Relaxed structures: amorphous Zn62Sn33W5 oxide

A learned potential made each cell by melting and quenching, and DFT then relaxed it at 0 K.

A cell of the glass, with its volume free (O60Sn14W2Zn26), relaxed in r2SCAN+rVV10:
102
Lattice="10.7573 0 0 0 10.7573 0 0 0 10.7573" pbc="T T T"
Zn 4.293 9.052 0.002
O 0.708 6.228 0.09
O 6.927 2.508 0.198
O 8.39 7.778 0.168
O 3.458 7.273 0.394
O 0.697 3.424 0.48
O 9.138 4.924 0.592
O 6.342 5.723 0.646
Sn 1.55 8.095 0.603
Sn 2.169 0.974 0.788
O 5.768 9.596 0.963
O 2.726 9.853 0.971
Sn 9.865 0.212 1.103
O 3.655 2.226 1.065
O 10.6 9.062 1.132
W 0.119 4.868 1.402
Zn 8.108 3.387 1.534
O 9.106 1.794 2.04
O 8.289 10.022 1.978
Sn 9.047 8.073 2.069
O 1.832 5.148 2.187
Zn 3.292 6.463 2.222
O 4.568 4.838 2.326
O 0.906 0.683 2.372
O 10.279 6.493 2.562
O 1.856 7.966 2.621
Sn 4.513 2.906 2.675
Sn 6.282 5.881 2.694
Zn 5.949 8.993 2.716
O 10.484 3.909 3.032
O 7.335 7.538 2.969
Zn 7.536 0.777 3.116
O 6.312 2.36 3.063
O 7.801 4.579 3.066
Zn 2.091 9.87 3.167
O 4.737 7.322 3.373
Zn 10.258 1.955 3.709
O 3.603 0.035 3.898
O 9.668 8.69 3.929
Zn 1.918 4.341 3.951
O 3.289 3.003 4.193
Sn 0.56 7.461 4.161
O 6.55 10.119 4.238
O 8.404 1.961 4.64
O 5.92 5.289 4.702
O 2.278 6.286 4.68
Sn 7.205 3.595 4.763
Zn 9.999 4.717 4.761
Zn 2.646 1.295 4.94
Zn 8.037 8.983 4.965
O 1.328 9.129 4.985
O 0.683 1.226 5.14
Zn 4.732 9.848 5.073
Sn 4.303 6.428 5.208
O 0.895 3.946 5.564
O 10.337 6.472 5.611
O 5.972 2.591 5.923
Zn 7.067 0.907 5.975
O 8.528 4.532 6.08
O 8.827 10.464 6.096
O 7.135 7.779 6.227
Sn 0.218 10.297 6.153
Zn 4.323 3.373 6.341
O 4.321 8.099 6.315
Zn 1.684 5.436 6.514
Zn 8.536 6.551 6.495
O 3.725 5.119 6.586
O 3.072 1.946 6.815
O 5.456 10.513 6.774
Zn 1.045 2.486 6.874
O 2.221 10.186 7.271
Sn 5.896 8.494 7.681
O 10.245 9.114 7.7
O 10.664 0.964 7.796
Zn 9.536 4.326 7.805
Zn 2.661 8.316 7.845
O 7.593 1.395 7.882
O 1.626 6.664 7.942
Sn 3.946 0.474 7.96
Sn 8.848 10.58 8.189
O 0.64 3.865 8.317
O 9.106 6.203 8.474
Zn 10.692 7.456 8.604
O 7.334 9.374 8.694
O 5.266 1.975 8.823
O 4.282 9.298 8.813
O 6.75 4.417 8.871
Zn 1.123 10.534 8.945
O 6.02 6.981 9.044
W 7.057 2.679 9.189
O 8.907 3.08 9.222
Zn 1.758 5.223 9.332
O 1.339 8.698 9.506
O 2.825 1.135 9.553
Zn 10.708 2.529 9.598
O 3.479 4.644 9.78
Zn 3.857 2.864 9.869
Sn 7.71 6.152 9.988
O 8.744 0.151 10.175
Zn 4.711 5.998 10.199
O 0.465 0.872 10.489
Zn 7.34 9.548 10.684

A cell of the glass, with its volume free (O60Sn14W2Zn26), relaxed in r2SCAN+rVV10:
102
Lattice="10.8651 0 0 0 10.8651 0 0 0 10.8651" pbc="T T T"
O 5.916 2.01 0.121
Zn 5.73 9.037 0.067
Zn 8.76 7.993 0.398
O 4.268 10.304 0.393
O 1.34 10.481 0.371
O 6.649 4.672 0.49
O 0.29 2.17 0.683
Zn 10.074 3.847 0.725
O 2.61 7.982 0.786
Zn 2.153 1.674 0.906
O -0.001 7.961 0.964
W 1.111 6.485 1.148
O 5.329 7.369 1.06
Zn 7.784 0.109 1.204
O 9.74 10.628 1.416
O 8.627 2.828 1.734
O 10.817 5.277 1.797
O 8.143 6.968 1.848
Zn 5.087 1.543 1.859
Sn 6.481 5.891 2.054
Sn 0.477 9.657 2.201
O 3.27 1.274 2.342
Sn 3.829 7.983 2.43
Zn 10.016 1.665 2.61
O 2.341 6.357 2.587
O 6.798 0.864 2.655
O 5.364 3.129 3.087
O 2.296 9.369 3.242
O 0.591 0.561 3.261
Sn 7.423 2.975 3.436
O 4.91 6.367 3.372
O 7.452 4.967 3.544
Zn 9.107 6.986 3.504
O 5.133 8.971 3.533
O 10.48 8.494 3.58
Sn 2.405 0.674 4.015
Zn 6.047 10.551 4.05
O 9.1 2.258 4.237
Zn 3.384 5.625 4.361
O 7.807 8.057 4.498
O 2.517 2.808 4.553
Zn 5.949 7.544 4.655
Zn 1.084 8.123 4.668
O 4.299 0.569 4.834
O 10.192 5.944 4.791
Sn 4.54 2.796 4.914
O 2.394 6.903 5.309
O 6.516 2.598 5.445
O 7.229 10.694 5.535
Zn 8.667 1.234 5.727
O 4.472 4.658 5.673
Sn 8.464 9.147 5.984
O 1.859 0.68 6.089
Zn 1.568 3.174 6.175
O 9.853 10.6 6.182
W 10.081 5.576 6.52
O 6.009 7.068 6.497
O 1.133 8.92 6.472
O 10.531 3.762 6.574
O 3.935 9.056 6.712
Sn 3.754 0.158 6.886
O 4.262 2.125 6.887
O 9.502 7.632 6.903
O 8.449 5.278 7.226
Sn 2.47 7.592 7.185
Sn 6.296 2.04 7.402
Sn 5.377 5.391 7.357
Sn 0.531 10.558 7.437
O 0.642 6.192 7.513
O 8.231 1.729 7.604
Zn 5.548 8.636 7.739
O 7.436 9.118 7.801
O 2.024 3.605 7.918
O 3.618 6.168 7.998
Zn 7.88 7.169 8.066
O 5.474 0.317 8.221
Zn 9.659 2.92 8.252
O 5.895 3.721 8.404
O 0.188 1.437 8.636
O 2.479 10.817 8.553
Zn 10.626 7.737 8.814
Zn 2.108 2.038 8.896
O 6.344 6.279 8.986
O 1.689 8.185 8.985
Zn 2.476 4.932 9.134
O 10.232 9.839 9.05
Zn 8.067 10.374 9.069
O 4.526 8.466 9.413
O 9.081 6.952 9.686
O 9.095 3.832 9.885
Zn 7.867 5.356 9.915
Zn 4.751 0.836 9.975
Zn 4.698 6.609 10.122
Sn 2.795 9.38 10.164
O 8.514 0.981 10.263
O 3.322 2.143 10.322
O 1.217 5.814 10.395
Sn 10.471 0.541 10.459
Zn 4.95 3.643 10.511
O 3.756 5.049 10.572
Zn 7.691 2.735 10.852
O 7.539 9.459 10.852

A cell of the glass, with its volume free (O60Sn14W2Zn26), relaxed in r2SCAN+rVV10:
102
Lattice="10.8502 0 0 0 10.8502 0 0 0 10.8502" pbc="T T T"
Zn 0.971 3.496 0.02
O 9.622 5.661 0.098
Zn 5.747 7.807 0.097
O 10.607 8.096 0.105
O 1.625 5.359 0.203
O 6.481 0.269 0.404
O 4.489 6.275 0.462
O 7.583 8.109 0.804
Zn 3.234 9.24 0.796
O 10.026 2.639 0.927
O 9.306 10.719 0.912
Zn 2.762 1.107 1.175
Zn 6.164 2.054 1.188
Zn 8.938 4.184 1.219
O 6.954 3.984 1.268
Sn 0.32 6.438 1.313
O 1.807 2.753 1.644
O 1.75 10.249 1.634
Sn 10.752 9.616 1.675
O 4.666 8.501 1.876
O 4.293 1.812 2.227
Sn 3.972 6.621 2.407
O 2.033 7.007 2.521
Zn 0.037 2.118 2.564
O 10.341 5.038 2.554
Zn 6.647 8.3 2.613
Zn 8.311 0.093 2.672
O 4.196 4.625 2.685
O 10.431 7.893 2.652
O 7.101 1.54 2.88
Zn 6.21 4.688 2.943
O 10.279 0.178 3.241
Sn 2.95 3.147 3.313
O 5.804 6.651 3.412
Zn 5.354 1.018 3.628
O 7.488 9.532 3.753
O 1.574 1.781 3.976
Zn 0.906 7.574 4.014
O 9.853 2.786 4.206
Zn 7.992 2.39 4.404
O 1.772 4.584 4.353
O 6.752 3.858 4.543
Sn 10.574 4.597 4.535
Sn 0.52 0.452 4.924
O 4.17 2.549 4.9
O 0.687 9.277 4.99
O 5.24 10.751 5.115
O 9.414 6.055 5.297
Zn 5.353 7.023 5.353
O 3.482 8.332 5.385
O 3.982 5.577 5.479
Sn 7.025 9.953 5.691
O 7.779 1.008 5.783
Sn 5.234 4.028 5.821
O 1.293 7.047 5.868
O 2.257 10.791 5.969
Zn 3.973 0.898 6.123
W 2.098 8.905 6.302
Sn 2.178 5.257 6.399
O 8.849 9.3 6.417
O 0.363 4.272 6.507
O 6.424 5.563 6.543
O 6.092 8.368 6.465
Zn 9.881 7.534 6.554
O 10.584 0.87 6.69
Zn 8.314 5.204 6.692
O 8.574 3.373 7.216
O 3.282 3.699 7.231
Zn 10.447 2.669 7.392
O 5.678 2.906 7.425
Sn 7.397 1.824 7.575
O 0.378 8.744 7.601
Zn 4.788 8.603 7.843
O 6.327 0.152 7.905
O 2.888 9.305 7.912
Sn 9.779 10.245 7.948
O 3.767 1.083 8.077
Zn 5.873 6.101 8.234
O 9.336 6.378 8.188
O 4.116 6.801 8.171
O 1.661 5.756 8.333
Zn 10.691 5.05 8.665
O 8.767 0.966 8.818
W 3.967 2.916 8.778
Zn 2.225 0.203 8.963
O 10.763 3.201 9.23
O 8.669 9.036 9.221
O 0.388 10.768 9.416
O 4.491 4.578 9.477
Zn 0.924 8.667 9.477
O 5.375 9.047 9.592
Sn 5.297 0.171 9.654
O 2.55 2.659 9.794
Sn 3.019 6.214 9.765
O 6.878 6.276 9.81
O 5.383 2.241 9.908
Sn 8.695 7.188 10.021
Zn 9.988 1.48 10.26
O 2.434 8.005 10.4
O 3.46 0.051 10.535
Zn 7.869 9.942 10.728
Zn 5.891 4.895 10.846

A cell of the glass, with its volume free (O57Sn13W2Zn25), relaxed in r2SCAN+rVV10:
97
Lattice="10.6106 0 0 0 10.6106 0 0 0 10.6106" pbc="T T T"
O 1.07 8.663 0.003
O 2.179 0.606 0.052
Zn 1.989 6.772 0.092
Zn 9.752 8.451 0.097
O 9.663 3.748 0.346
O 7.301 4.859 0.457
Sn 5.511 5.64 0.681
O 9.568 6.676 0.928
O 5.218 9.877 0.99
O 8.287 9.258 1.087
O 7.484 1.481 1.165
O 3.803 6.723 1.173
O 4.191 1.829 1.407
Zn 7.967 3.347 1.443
Zn 1.709 9.939 1.451
Zn 0.527 3.808 1.622
O 6.293 7.361 1.611
Sn 9.094 0.396 1.772
O 1.446 5.96 1.764
Zn 5.819 0.894 1.87
O 2.352 3.359 1.859
Sn 4.567 8.369 2.048
O 5.082 4.627 2.507
Zn 3.127 5.247 2.527
O 0.094 10.003 2.58
O 10.007 2.017 2.747
Sn 10.408 6.557 2.707
Zn 7.431 8.478 2.735
O 2.9 9.13 2.747
Zn 3.434 2.364 3.173
O 10.277 4.676 3.214
O 7.645 3.411 3.421
O 8.771 7.393 3.593
O 8.232 10.233 3.639
Zn 0.758 0.917 3.764
O 5.441 1.34 3.771
O 5.57 8.784 3.84
O 0.581 7.719 4.16
O 2.689 0.938 4.342
Sn 5.961 4.12 4.264
Sn 9.529 3.273 4.38
O 3.488 6.411 4.363
Zn 2.352 8.173 4.378
Sn 9.724 9.075 4.578
Zn 7.28 1.005 4.714
O 3.716 3.825 4.668
O 6.432 6.021 4.829
O 0.8 2.692 5.038
Sn 4.48 10.609 5.014
Zn 8.343 6.389 5.335
Sn 5.102 7.425 5.353
O 0.156 10.541 5.379
O 8.664 1.958 5.687
O 3.636 8.869 5.656
O 8.959 4.64 5.774
W 2.998 5.06 5.919
O 6.193 0.122 6.052
O 6.228 3.37 6.109
O 1.483 5.965 6.101
O 8.799 8.104 6.102
Sn 2.078 1.767 6.251
O 3.921 1.196 6.591
O 4.282 5.885 6.81
Zn 9.921 0.889 6.945
O 2.435 3.668 7.068
O 5.974 7.912 7.078
Sn 8.084 3.403 7.192
Zn 5.49 1.886 7.429
Zn 6.948 9.625 7.385
O 1.203 0.927 7.827
O 0.706 8.747 7.823
Zn 1.159 6.916 7.899
Zn 9.412 8.543 7.901
O 8.727 10.345 7.854
O 9.923 2.826 7.984
Zn 6.884 6.62 8.135
Zn 0.87 4.075 8.276
O 7.841 5.032 8.338
O 7.094 2.158 8.409
Zn 4.158 7.54 8.653
O 3.538 9.352 8.828
O 0.032 5.655 8.885
O 2.653 6.436 8.976
Sn 1.685 9.979 9.077
O 4.227 1.775 9.3
O 8.455 7.523 9.315
O 6.499 9.984 9.26
Zn 7.946 0.719 9.456
O 5.682 6.882 9.668
Zn 10.429 2.235 9.836
Zn 4.726 10.51 9.776
O 1.648 3.115 9.883
Sn 8.978 5.492 9.995
O 9.739 0.588 10.443
Zn 6.856 8.483 10.446
O 4.206 4.193 10.499
W 3.3 2.633 10.608

A cell of the glass, with its volume free (O60Sn14W2Zn26), relaxed in r2SCAN+rVV10:
102
Lattice="11.0153 0 0 0 11.0153 0 0 0 11.0153" pbc="T T T"
O 5.324 6.338 0.01
Zn 8.481 9.739 0.055
O 10.566 6.44 0.471
O 9.789 0.064 0.633
Zn 5.825 8.032 0.844
Sn 5.544 0.099 0.916
W 0.73 5.025 0.879
Sn 2.624 9.123 0.871
O 2.492 5.119 1.166
Zn 2.618 1.584 1.414
O 3.603 10.794 1.394
O 6.694 1.556 1.528
O 8.833 8.528 1.531
O 7.19 4.498 1.575
Zn 4.034 6.172 1.585
O 10.995 3.633 1.674
Zn 5.558 3.162 1.788
O 3.807 8.055 2.148
O 0.874 9.108 2.128
Sn 10.486 7.639 2.204
Zn 10.582 10.733 2.392
O 3.966 2.282 2.462
O 6.619 7.318 2.585
O 6.149 10.109 2.641
O 1.169 1.006 2.721
O 0.69 6.162 2.675
O 4.795 4.998 2.855
Zn 7.225 1.006 3.262
Sn 7.752 8.887 3.284
Zn 0.361 2.801 3.378
Sn 6.69 5.422 3.41
O 8.806 10.673 3.382
Zn 3.505 3.729 3.62
Zn 4.724 9.11 3.638
O 6.654 3.29 3.995
O 8.631 5.258 3.995
O 9.486 7.988 4.006
O 9.761 2.095 4.079
Sn 1.978 0.158 4.336
O 1.663 3.83 4.276
Zn 1.481 5.789 4.382
Zn 8.612 3.471 4.66
O 0.184 10.425 4.706
O 3.611 10.191 4.794
O 6.446 8.896 4.899
Sn 9.44 0.477 5.219
O 7.318 0.935 5.221
O 6.201 6.007 5.346
Zn 9.325 6.409 5.305
O 4.151 3.534 5.464
O 0.157 6.645 5.644
O 2.887 6.284 5.657
Zn 10.851 8.723 5.717
Sn 5.969 2.779 5.842
O 2.265 1.291 5.9
Zn 2.258 3.189 6.135
Zn 4.483 5.409 6.316
O 9.145 9.806 6.283
O 7.82 3.272 6.503
Sn 6.417 7.741 6.519
Zn 3.745 0.22 6.619
O 9.915 1.737 6.827
Zn 6.817 10.905 6.773
O 8.263 6.874 6.997
O 1.316 8.554 7.013
O 5.374 1.308 7.133
Sn 1.588 6.578 7.186
O 1.452 4.438 7.321
O 5.594 4.07 7.58
Zn 7.34 4.99 7.562
O 5.175 6.781 7.683
O 6.26 9.371 7.7
Zn 9.345 10.28 8.121
W 8.903 2.398 8.213
O 9.227 4.275 8.175
O 7.943 0.783 8.262
O 3.353 10.47 8.312
O 10.971 6.485 8.543
Zn 1.612 9.573 8.536
O 0.114 10.883 8.495
O 3.39 2.665 8.625
Zn 0.005 4.469 8.552
O 2.696 6.237 8.88
Sn 9.174 7.05 8.861
Sn 5.374 2.531 8.981
Zn 2.68 4.338 9.062
Zn 5.079 9.825 9.182
O 7.326 3.063 9.375
Zn 4.345 7.03 9.396
O 9.033 8.892 9.416
Zn 2.999 0.957 9.456
O 7.628 6.012 9.478
O 10.062 2.146 9.57
O 5.031 0.768 10.045
O 0.926 4.35 10.22
Sn 0.145 0.507 10.341
O 4.059 8.657 10.484
O 1.353 9.742 10.496
O 5.103 3.615 10.709
Sn 6.684 4.826 10.736
O 1.738 1.572 10.763
O 6.531 9.636 10.955

A cell of the glass, with its volume free (O60Sn14W2Zn26), relaxed in r2SCAN+rVV10:
102
Lattice="10.6621 0 0 0 10.6621 0 0 0 10.6621" pbc="T T T"
O 5.704 0.647 0.423
O 8.03 10.116 0.593
Zn 4.029 1.445 0.72
O 5.626 5.46 0.834
Zn 6.202 9.477 0.904
O 2.177 1.291 1.044
Zn 2.064 6.791 1.061
O 7.535 7.279 1.132
O 10.375 8.512 1.074
Sn 6.85 3.891 1.171
O 8.693 4.7 1.21
O 10.202 0.836 1.4
O 7.748 2.095 1.391
Sn 9.468 6.613 1.485
Zn 1.15 4.016 1.619
O 5.147 2.887 1.825
O 3.106 4.545 1.918
O 5.107 8.259 1.908
O 0.61 5.841 2.129
Sn 9.275 9.774 2.176
Zn 9.363 2.524 2.314
Zn 6.199 6.776 2.629
Zn 6.618 1.085 2.728
O 2.355 7.848 2.677
Zn 1.251 1.045 2.792
O 0.415 2.884 3.03
Sn 3.769 9.127 3.091
O 4.869 0.246 3.166
W 4.247 3.881 3.22
O 6.27 4.668 3.168
O 9.502 7.662 3.249
O 7.518 10.009 3.339
Zn 0.899 6.991 3.681
O 3.049 2.608 3.754
O 10.368 10.53 3.758
O 7.954 2.159 3.925
O 2.476 10.504 4.114
O 4.064 5.276 4.381
O 6.762 7.374 4.43
O 8.876 4.754 4.461
O 5.338 2.736 4.62
Zn 10.548 3.777 4.649
Zn 8.532 6.625 4.577
Sn 4.069 1.1 4.821
Zn 9.171 0.977 4.895
Sn 7.169 3.79 4.933
O 4.517 8.559 4.866
Sn 6.719 9.299 5.121
Zn 0.763 9.666 5.096
O 1.083 5.128 5.353
O 1.14 7.794 5.406
O 10.318 2.267 5.887
Zn 2.937 4.855 5.93
Zn 5.379 6.655 5.861
O 5.495 0.117 6.034
Zn 2.963 8.143 5.952
O 8.234 10.416 6.102
O 6.378 5.094 6.257
O 9.141 7.066 6.333
O 3.06 1.604 6.439
Zn 1.17 1.56 6.7
Sn 0.179 6.25 6.722
Zn 6.934 1.269 6.832
O 7.771 2.953 6.761
O 3.551 6.474 6.779
O 0.689 10.343 6.894
O 6.371 8.339 6.98
O 5.307 2.688 7.603
Zn 9.503 2.838 7.603
O 2.831 3.945 7.629
Zn 8.026 7.525 7.806
O 3.501 8.83 7.786
Zn 9.515 10.324 7.755
Zn 6.682 4.263 8.016
O 10.332 4.602 7.992
O 1.122 7.267 8.11
Sn 5.313 9.721 8.144
W 3.688 2.39 8.23
Zn 2.166 10.185 8.297
O 6.85 0.298 8.501
O 3.904 0.527 8.701
O 1.594 1.99 8.672
Sn 3.078 6.944 8.746
O 9.21 8.715 8.73
O 7.649 5.885 8.927
O 9.356 1.403 9.071
Zn 1.289 4.113 9.076
O 4.825 6.027 9.125
O 0.774 10.19 9.594
O 7.133 3.281 9.824
Zn 9.258 4.749 9.797
Sn 0.199 8.262 9.773
O 5.735 8.63 9.783
O 3.913 2.94 9.959
O 2.327 5.464 10.035
Sn 7.524 1.171 10.196
Sn 6.371 6.795 10.161
O 10.167 6.412 10.273
O 2.272 8.066 10.269
Sn 0.552 1.356 10.378
O 0.242 3.378 10.641
Zn 4.006 4.742 10.64
